Relaxed structures: I-42d MgGeAs2(001) on P63/mmc InGaO3(11-20)

2 cells of MgGeAs2(001) on 1 of InGaO3(11-20), with [010] along [1-100]; the film is strained by +1.2% and −3.2% in the plane and +1.5% along its normal. The learned potential PET-MAD placed the film on the substrate, for up to three pairs of terminations. DFT then relaxed up to 6 Å on each side of the interface, with the rest of the substrate held and the rest of the film rigid, and the same atoms of each slab alone.

The interface (32 As, 22 Ga, 16 Ge, 22 In, 16 Mg and 66 O atoms), relaxed in r2SCAN+rVV10:
174
Lattice="5.753 0 0 0 12.0271 0 0 0 53.76" pbc="T T F"
O 3.847 4.84 6.522
O 1.907 10.853 6.526
O 4.141 1.071 6.57
O 0.245 3.335 6.629
O 1.613 7.084 6.57
O 5.511 9.346 6.627
In 0.028 5.654 6.727
In 5.726 11.667 6.727
Ga 4.187 2.96 6.803
Ga 1.568 8.974 6.803
In 2.872 0.064 8.146
In 2.881 6.08 8.145
O 0.965 1.006 8.167
O 4.788 7.021 8.166
O 2.98 2.9 8.271
Ga 1.085 2.981 8.258
O 2.774 8.911 8.271
Ga 4.669 8.995 8.257
O 1.109 4.961 8.431
O 4.646 10.973 8.431
In 5.741 0.053 9.937
O 3.823 1.057 9.941
O 0.05 2.939 9.892
O 3.876 4.973 9.887
In 0.012 6.068 9.937
O 1.93 7.071 9.941
O 5.703 8.95 9.892
O 1.877 10.986 9.887
Ga 3.882 3.018 9.953
Ga 1.872 9.032 9.953
In 2.877 0 11.574
O 0.959 1.052 11.574
Ga 0.959 3.007 11.574
O 2.877 3.007 11.574
O 0.959 4.962 11.574
In 2.877 6.014 11.574
O 4.794 7.065 11.574
O 2.877 9.02 11.574
Ga 4.794 9.02 11.574
O 4.794 10.976 11.574
In 0 0 13.235
O 3.835 1.052 13.235
O 0 3.007 13.235
Ga 3.835 3.007 13.235
O 3.835 4.962 13.235
In 0 6.014 13.235
O 1.918 7.065 13.235
O 0 9.02 13.235
Ga 1.918 9.02 13.235
O 1.918 10.976 13.235
In 2.877 0 14.896
O 0.959 1.052 14.896
Ga 0.959 3.007 14.896
O 2.877 3.007 14.896
O 0.959 4.962 14.896
In 2.877 6.014 14.896
O 4.794 7.065 14.896
O 2.877 9.02 14.896
Ga 4.794 9.02 14.896
O 4.794 10.976 14.896
In 0 0 16.556
O 3.835 1.052 16.556
O 0 3.007 16.556
Ga 3.835 3.007 16.556
O 3.835 4.962 16.556
In 0 6.014 16.556
O 1.918 7.065 16.556
O 0 9.02 16.556
Ga 1.918 9.02 16.556
O 1.918 10.976 16.556
In 2.877 0 18.217
O 0.959 1.052 18.217
Ga 0.959 3.007 18.217
O 2.877 3.007 18.217
O 0.959 4.962 18.217
In 2.877 6.014 18.217
O 4.794 7.065 18.217
O 2.877 9.02 18.217
Ga 4.794 9.02 18.217
O 4.794 10.976 18.217
Ga 3.838 3.036 19.831
Ga 1.913 9.048 19.832
In 5.742 0.002 19.887
O 3.847 1.061 19.864
O 0 2.987 19.861
O 3.845 4.989 19.927
In 0.008 6.017 19.887
O 1.904 7.074 19.865
O 5.751 9.002 19.86
O 1.906 11.002 19.929
O 2.782 2.934 21.377
O 2.962 8.944 21.384
Ga 0.909 2.92 21.514
O 1.059 4.999 21.513
Ga 4.836 8.935 21.509
O 4.684 11.011 21.51
In 2.897 0.144 21.612
In 2.851 6.148 21.613
O 0.892 0.932 21.663
O 4.851 6.949 21.659
O 5.526 3.26 22.935
O 0.219 9.266 22.928
Ga 3.696 3.02 23.032
Ga 2.045 9.021 23.033
In 5.604 5.445 23.185
In 0.154 11.447 23.182
O 3.252 1.328 23.439
O 2.458 7.32 23.444
O 3.391 4.803 23.455
O 2.344 10.811 23.466
Mg 2.928 0.093 24.873
Mg 2.979 6.155 24.882
As 5.596 0.574 25.42
As 5.666 6.721 25.397
Ge 0.438 4.865 26.762
Ge 0.475 10.795 26.803
As 4.88 2.997 27.383
As 4.881 8.974 27.452
As 2.427 5.809 27.563
As 2.433 11.793 27.581
Mg 0.821 1.545 28.782
Mg 0.834 7.541 28.833
Ge 3.76 4.427 29.055
Ge 3.779 10.445 29.089
As 2.393 2.918 30.378
As 5.109 5.976 30.375
As 2.401 8.94 30.398
As 5.129 12.012 30.374
Ge 3.751 1.438 31.779
Mg 0.876 4.448 31.799
Ge 3.751 7.452 31.779
Mg 0.876 10.461 31.799
As 2.31 0.094 33.19
As 5.193 2.787 33.189
As 2.31 6.107 33.19
As 5.193 8.8 33.189
Ge 0.874 1.439 34.608
Mg 3.748 4.445 34.575
Ge 0.874 7.453 34.608
Mg 3.748 10.459 34.575
As 2.189 2.944 35.999
As 5.31 5.946 35.997
As 2.189 8.958 35.999
As 5.31 11.959 35.997
Mg 3.752 1.441 37.416
Ge 0.875 4.445 37.397
Mg 3.752 7.454 37.416
Ge 0.875 10.459 37.397
As 5.186 3.101 38.808
As 2.317 5.794 38.807
As 5.186 9.114 38.808
As 2.317 11.807 38.807
Mg 0.872 1.438 40.192
Ge 3.751 4.446 40.225
Mg 0.872 7.452 40.192
Ge 3.751 10.46 40.225
As 2.433 2.939 41.615
As 5.066 5.951 41.617
As 2.433 8.953 41.615
As 5.066 11.965 41.617
Ge 3.745 1.405 42.975
Ge 3.745 7.418 42.975
Mg 0.91 4.518 43.085
Mg 0.91 10.532 43.085
As 5.154 2.792 44.355
As 5.154 8.806 44.355
As 2.446 0.067 44.578
As 2.446 6.081 44.578
Ge 1.229 1.901 45.605
Ge 1.229 7.915 45.605
Mg 3.688 4.128 46.029
Mg 3.688 10.142 46.029
As 1.522 3.444 47.253
As 1.522 9.458 47.253

The strained slab of I-42d MgGeAs2(001) alone (32 As, 16 Ge and 16 Mg atoms), relaxed in r2SCAN+rVV10:
64
Lattice="5.753 0 0 0 12.0271 0 0 0 35.84" pbc="T T F"
As 0.245 0.579 6.768
As 0.243 6.592 6.766
Mg 3.702 1.169 7.844
Mg 3.702 7.182 7.843
Ge 0.505 4.96 8.321
Ge 0.506 10.973 8.322
As 4.989 3.144 9.312
As 4.988 9.156 9.312
As 2.322 5.826 9.587
As 2.322 11.84 9.587
Mg 0.795 1.578 10.745
Mg 0.795 7.592 10.745
Ge 3.731 4.448 10.974
Ge 3.731 10.461 10.973
As 5.074 0.011 12.268
As 2.369 2.965 12.309
As 5.074 6.025 12.268
As 2.369 8.979 12.309
Ge 3.702 1.469 13.688
Mg 0.826 4.479 13.707
Ge 3.702 7.483 13.688
Mg 0.826 10.492 13.707
As 2.261 0.125 15.099
As 5.144 2.818 15.098
As 2.261 6.138 15.099
As 5.144 8.831 15.098
Ge 0.825 1.47 16.516
Mg 3.699 4.476 16.483
Ge 0.825 7.484 16.516
Mg 3.699 10.489 16.483
As 2.14 2.975 17.908
As 5.26 5.977 17.906
As 2.14 8.989 17.908
As 5.26 11.99 17.906
Mg 3.703 1.472 19.325
Ge 0.825 4.476 19.306
Mg 3.703 7.485 19.325
Ge 0.825 10.49 19.306
As 5.137 3.131 20.716
As 2.267 5.824 20.715
As 5.137 9.145 20.716
As 2.267 11.838 20.715
Mg 0.823 1.469 22.101
Ge 3.701 4.477 22.134
Mg 0.823 7.483 22.101
Ge 3.701 10.49 22.134
As 2.384 2.97 23.523
As 5.017 5.982 23.525
As 2.384 8.983 23.523
As 5.017 11.996 23.525
Ge 3.696 1.436 24.884
Ge 3.696 7.449 24.884
Mg 0.861 4.549 24.994
Mg 0.861 10.562 24.994
As 5.105 2.823 26.264
As 5.105 8.837 26.264
As 2.397 0.098 26.487
As 2.397 6.112 26.487
Ge 1.179 1.932 27.514
Ge 1.179 7.946 27.514
Mg 3.638 4.159 27.937
Mg 3.638 10.173 27.937
As 1.473 3.475 29.162
As 1.473 9.489 29.162
